Relaxed structures: F-43m AlAs(110) on P-4m2 HgCdTe2(100) [zincblende (110)]

4 cells of AlAs(110) on 3 of HgCdTe2(100), with [1-10] along [011]; the film is strained by +0.2% and −0.4% in the plane and +0.1% along its normal. The learned potential PET-MAD placed the film on the substrate, for up to three pairs of terminations. DFT then relaxed up to 6 Å on each side of the interface, with the rest of the substrate held and the rest of the film rigid, and the same atoms of each slab alone.

The strained slab of F-43m AlAs(110) alone (36 Al and 36 As atoms), relaxed in r2SCAN+rVV10:
72
Lattice="4.6089 6.5552 0 -9.2178 6.5552 0 0 0 30.24" pbc="T T F"
As -1.765 4.634 6.875
As -6.374 7.912 6.875
As 0.539 7.912 6.875
As -4.07 11.189 6.875
Al -3.868 3.665 7.558
Al -8.477 6.943 7.558
Al -1.563 6.943 7.557
Al -6.172 10.22 7.558
Al -0.77 3.921 9.01
Al -5.379 7.199 9.01
Al 1.534 7.199 9.01
Al -3.075 10.477 9.01
As -0.761 1.462 9.117
As -5.369 4.74 9.117
As 1.544 4.74 9.117
As -3.065 8.017 9.116
Al 0.405 0.627 11.127
Al -4.204 3.905 11.127
Al 2.709 3.905 11.127
As -1.885 4.719 11.084
Al -1.899 7.182 11.127
As -6.494 7.997 11.084
As 0.42 7.997 11.084
As -4.189 11.274 11.084
As -0.754 1.457 13.112
Al -0.756 3.913 13.113
As -5.363 4.734 13.112
As 1.55 4.734 13.112
Al -5.365 7.191 13.113
Al 1.548 7.191 13.113
As -3.058 8.012 13.112
Al -3.061 10.468 13.113
Al 0.396 0.635 15.119
Al -4.213 3.913 15.119
Al 2.7 3.913 15.119
As -1.906 4.734 15.119
Al -1.908 7.191 15.119
As -6.515 8.012 15.119
As 0.398 8.012 15.119
As -4.211 11.29 15.119
As -0.754 1.457 17.125
Al -0.756 3.913 17.125
As -5.363 4.734 17.125
As 1.55 4.734 17.125
Al -5.365 7.191 17.125
Al 1.548 7.191 17.125
As -3.058 8.012 17.125
Al -3.061 10.468 17.125
Al 0.408 0.624 19.108
Al -4.201 3.901 19.108
Al 2.712 3.901 19.108
As -1.884 4.717 19.149
Al -1.897 7.179 19.108
As -6.493 7.994 19.149
As 0.42 7.994 19.149
As -4.189 11.272 19.149
As -0.762 1.462 21.11
As -5.37 4.739 21.11
As 1.543 4.74 21.11
As -3.066 8.017 21.11
Al -0.768 3.92 21.227
Al -5.377 7.197 21.227
Al 1.536 7.197 21.227
Al -3.073 10.475 21.227
Al -3.86 3.662 22.662
Al -8.468 6.94 22.662
Al -1.555 6.94 22.662
Al -6.164 10.217 22.662
As -1.766 4.638 23.351
As -6.375 7.915 23.351
As 0.538 7.915 23.351
As -4.071 11.193 23.351

The interface (36 Al, 36 As, 15 Cd, 15 Hg and 30 Te atoms), relaxed in r2SCAN+rVV10:
132
Lattice="4.6089 6.5552 0 -9.2178 6.5552 0 0 0 53.76" pbc="T T F"
Te -2.307 4.779 7.194
Te 2.302 4.779 7.194
Te -2.307 11.334 7.194
Hg -4.61 6.106 7.993
Hg -0.001 6.106 7.993
Hg -4.61 12.661 7.993
Cd -2.302 3.359 9.634
Cd 2.307 3.359 9.634
Cd -2.302 9.914 9.634
Te 0.002 1.704 9.736
Te -4.607 8.259 9.736
Te 0.002 8.259 9.736
Hg 0 0 12.017
Te -2.304 4.909 12.017
Te 2.304 4.909 12.017
Hg -4.609 6.555 12.017
Hg 0 6.555 12.017
Te -2.304 11.464 12.017
Te 0 1.646 14.321
Cd -2.304 3.278 14.321
Cd 2.304 3.278 14.321
Te -4.609 8.201 14.321
Te 0 8.201 14.321
Cd -2.304 9.833 14.321
Hg 0 0 16.626
Te -2.304 4.909 16.626
Te 2.304 4.909 16.626
Hg -4.609 6.555 16.626
Hg 0 6.555 16.626
Te -2.304 11.464 16.626
Te 0 1.646 18.93
Cd -2.304 3.278 18.93
Cd 2.304 3.278 18.93
Te -4.609 8.201 18.93
Te 0 8.201 18.93
Cd -2.304 9.833 18.93
Hg 0 0 21.235
Te -2.304 4.909 21.235
Te 2.304 4.909 21.235
Hg -4.609 6.555 21.235
Hg 0 6.555 21.235
Te -2.304 11.464 21.235
Te 0 1.646 23.539
Cd -2.304 3.278 23.539
Cd 2.304 3.278 23.539
Te -4.609 8.201 23.539
Te 0 8.201 23.539
Cd -2.304 9.833 23.539
Te -7.071 5.068 25.737
Hg 4.224 6.427 25.687
Te -2.357 4.939 25.756
Hg -4.706 6.473 25.767
Te 2.17 4.658 26.011
Hg -0.187 6.739 25.98
Te -0.072 1.804 27.766
Te -3.706 8.252 27.87
Cd -6.382 9.168 27.972
Cd -2.342 3.458 28.122
Te 0.882 7.474 28.495
Cd -2.406 10.934 28.474
As -4.838 11.545 30.124
Al -2.891 7.31 30.214
Al -0.163 0.88 30.285
Al -5.206 4.231 30.316
As -2.834 4.885 30.251
As -7.091 8.282 30.439
As -0.627 8.276 30.458
Al 2.286 4.072 30.868
As -1.541 1.699 32.196
Al -1.646 4.145 32.257
Al 0.749 7.46 32.328
As -3.777 8.299 32.312
Al -3.868 10.78 32.276
As -6.175 5.024 32.418
As 0.671 5.026 32.352
Al -6.054 7.468 32.456
Al -0.437 0.902 34.289
As -2.688 5.001 34.319
Al -2.674 7.462 34.331
As -0.371 8.291 34.343
As -5.03 11.549 34.315
Al -4.998 4.184 34.361
Al 1.878 4.179 34.352
As -7.341 8.284 34.366
As -1.556 1.726 36.341
Al -1.558 4.182 36.341
As -6.165 5.004 36.341
As 0.748 5.004 36.341
Al -6.167 7.46 36.341
Al 0.746 7.46 36.341
As -3.861 8.281 36.341
Al -3.863 10.737 36.341
Al -0.406 0.905 38.347
Al -5.015 4.182 38.347
Al 1.898 4.182 38.347
As -2.708 5.004 38.347
Al -2.71 7.46 38.347
As -7.317 8.281 38.347
As -0.404 8.281 38.347
As -5.013 11.559 38.347
As -1.556 1.726 40.353
Al -1.558 4.182 40.354
As -6.165 5.004 40.353
As 0.748 5.004 40.353
Al -6.167 7.46 40.354
Al 0.746 7.46 40.354
As -3.861 8.281 40.353
Al -3.863 10.737 40.354
Al -0.394 0.893 42.336
Al -5.003 4.17 42.336
Al 1.91 4.17 42.336
Al -2.699 7.448 42.336
As -2.686 4.986 42.378
As -7.295 8.264 42.378
As -0.382 8.264 42.378
As -4.991 11.541 42.378
As -1.564 1.731 44.339
As -6.172 5.009 44.339
As 0.741 5.009 44.339
As -3.868 8.286 44.339
Al -1.57 4.189 44.455
Al -6.179 7.466 44.455
Al 0.734 7.466 44.455
Al -3.875 10.744 44.455
Al -0.053 0.654 45.89
Al -4.662 3.931 45.89
Al 2.252 3.931 45.89
Al -2.357 7.209 45.89
As -2.569 4.907 46.579
As -7.178 8.185 46.579
As -0.264 8.185 46.579
As -4.873 11.462 46.579
